Relaxed surfaces of NbGa3Rh4 (P21/m)

Miller indices refer to the conventional cell with roughly a = 4.4 Å, b = 5.8 Å, c = 8.9 Å, beta = 98.1°. A slab's termination, or an adsorbate's site, needn't be the most stable one. Unless it was free, the lattice is the bulk crystal's, which may come from another functional.

A (100) slab (12 Ga, 4 Nb and 16 Rh atoms), relaxed in RPBE:
32
Lattice="5.8891 0 0 0 9.0397 0 0 0 21.6039" pbc="T T F"
Ga 1.472 2.6 7.285
Ga 4.417 2.67 7.333
Ga 1.472 7.136 7.254
Rh 2.961 0.368 7.462
Rh 5.873 0.368 7.462
Nb 4.417 7.013 7.568
Rh 0.029 4.843 7.687
Rh 2.916 4.843 7.687
Nb 1.472 0.304 9.513
Ga 4.417 0.228 9.602
Rh 2.952 2.519 9.696
Rh 5.882 2.519 9.696
Rh 0.013 7.037 9.724
Rh 2.932 7.037 9.724
Ga 1.472 4.742 9.775
Ga 4.417 4.805 9.756
Ga 1.472 2.247 11.848
Ga 4.417 2.31 11.829
Rh 2.957 0.014 11.88
Rh 5.876 0.014 11.88
Rh 0.007 4.532 11.907
Rh 2.938 4.532 11.907
Ga 1.472 6.824 12.002
Nb 4.417 6.748 12.091
Rh 2.973 2.208 13.917
Rh 5.86 2.208 13.917
Nb 1.472 0.038 14.036
Rh 0.016 6.683 14.142
Rh 2.928 6.683 14.142
Ga 1.472 4.381 14.271
Ga 4.417 4.451 14.319
Ga 4.417 8.955 14.35

A (100) slab with H added as an adsorbate (12 Ga, 1 H, 4 Nb and 16 Rh atoms), relaxed in RPBE with the first 16 atoms held:
33
Lattice="5.8891 0 0 0 9.0397 0 0 0 21.6039" pbc="T T F"
Ga 1.472 2.6 6.035
Ga 1.472 7.136 6.004
Ga 4.417 2.67 6.083
Rh 2.961 0.368 6.212
Rh 5.873 0.368 6.212
Nb 4.417 7.013 6.318
Rh 0.029 4.843 6.437
Rh 2.916 4.843 6.437
Nb 1.472 0.304 8.263
Ga 4.417 0.228 8.352
Rh 2.952 2.519 8.446
Rh 5.882 2.519 8.446
Ga 1.472 4.742 8.525
Ga 4.417 4.805 8.506
Rh 0.013 7.037 8.474
Rh 2.932 7.037 8.474
Rh 2.961 0.007 10.624
Rh 5.873 0.007 10.624
Ga 1.472 2.23 10.587
Ga 4.417 2.31 10.562
Rh 0.014 4.54 10.669
Rh 2.931 4.54 10.669
Ga 1.473 6.837 10.738
Nb 4.417 6.74 10.85
Rh 2.971 2.193 12.647
Rh 5.863 2.193 12.647
Nb 1.473 0.028 12.812
Rh 0.054 6.607 12.909
Rh 2.891 6.608 12.908
Ga 1.472 4.328 13.016
Ga 4.417 4.427 13.046
Ga 4.417 8.935 13.038
H 1.472 7.405 13.946

A (100) slab with H added as an adsorbate (12 Ga, 1 H, 4 Nb and 16 Rh atoms), relaxed in RPBE with the first 16 atoms held:
33
Lattice="5.8891 0 0 0 9.0397 0 0 0 21.6039" pbc="T T F"
Ga 1.472 2.6 6.035
Ga 1.472 7.136 6.004
Ga 4.417 2.67 6.083
Rh 2.961 0.368 6.212
Rh 5.873 0.368 6.212
Nb 4.417 7.013 6.318
Rh 0.029 4.843 6.437
Rh 2.916 4.843 6.437
Nb 1.472 0.304 8.263
Ga 4.417 0.228 8.352
Rh 2.952 2.519 8.446
Rh 5.882 2.519 8.446
Ga 1.472 4.742 8.525
Ga 4.417 4.805 8.506
Rh 0.013 7.037 8.474
Rh 2.932 7.037 8.474
Rh 2.953 0.016 10.639
Rh 5.88 0.016 10.639
Ga 1.472 2.246 10.604
Ga 4.417 2.292 10.593
Rh 0.004 4.512 10.656
Rh 2.941 4.512 10.656
Ga 1.472 6.808 10.741
Nb 4.417 6.741 10.812
Rh 2.989 2.187 12.727
Rh 5.845 2.187 12.727
Nb 1.472 0.019 12.797
Rh 0.02 6.678 12.88
Rh 2.924 6.678 12.88
Ga 1.472 4.387 13.05
Ga 4.417 4.527 12.984
Ga 4.417 8.886 13.049
H 4.417 2.488 13.808
